Computed properties of Sc4Se3SCl4 (Fmm2)

This crystal was built from ScSCl (Pmmn; itself a constructed crystal) by replacing 75% of the S by Se in an ordered pattern.

Structure relaxed by HSE06+D3 in the program VASP. Relaxed separately: r2SCAN+D3(BJ) (our DFT code) and the machine-learned potential PET-OMat-S+D3(BJ).

Computing times, on virtual CPUs of a shared AMD EPYC server
Method | k-points | One run
HSE06+D3 (VASP) | 2×2×2 | not given
r2SCAN+D3(BJ) (our DFT code) | 4×4×4 | 82 s on 1 CPU
r2SCAN+rVV10 (our DFT code) | 4×4×4 | 45 s on 1 CPU
LC-ωPBE (our DFT code) | 3×3×3 | 3.2 min on 2 CPUs
PET-OMat-S+D3(BJ) | n/a | 1.4 s on 1 CPU
One run is the wall time to compute the 12-atom cell from scratch, at fixed geometry with those k-points, plus any analysis of its bands, orbitals and charges, which differs between methods. Semilocal runs correct the energies, forces and stresses of HSE06+D3 (VASP) for a coarse k-mesh, and a single run's time leaves them out.

The formation energy's elemental references include the S8 molecule. HSE06+D3 (VASP): In tests on layered crystals, this functional mostly had a layer's own lattice within 1%, but put the layers 2 to 3% too far apart. The HSE06+D3 k-mesh is coarse, which can put its gap about 0.1 eV off.

{"space_group": "Fmm2 (No. 42)", "abc_angstrom": [7.458, 10.581, 15.159], "angles": [90, 90, 90], "sites": [["Se", "8b", 0.25, 0.25, 0.194], ["S", "4a", 0, 0, 0.7989], ["Se", "4a", 0, 0, 0.3076], ["Cl", "8b", 0.25, 0.25, 0.4313], ["Cl", "4a", 0, 0, 0.07], ["Cl", "4a", 0, 0, 0.5691], ["Sc", "8d", 0.2511, 0, 0.1803], ["Sc", "8c", 0, 0.2561, 0.3216]]}

At 0 K, HSE06+D3 finds no imaginary vibration at the zone centre. Its HSE06+D3 energy of mixing from ScSCl and ScSeCl in the Pmmn structure is +4 meV/atom.

Method | Band gap (eV) | Formation energy (eV/atom) | Volume per atom (Å³) | Bulk modulus (GPa)
HSE06+D3 | 2.50 | n/a | 24.92 | n/a
r2SCAN+D3(BJ) | 1.79 | −2.253 | 24.18 | n/a
PET-OMat-S+D3(BJ) | n/a | −2.064 | 23.87 | 31

In HSE06+D3 the gap is indirect; the valence edge is mainly Se p; the conduction edge is mainly Sc d. LC-ωPBE typically makes a semiconductor's gap 4.5 eV too wide. The hybrid LC-ωPBE in our DFT code disagrees on the band gap, giving 7.19 eV.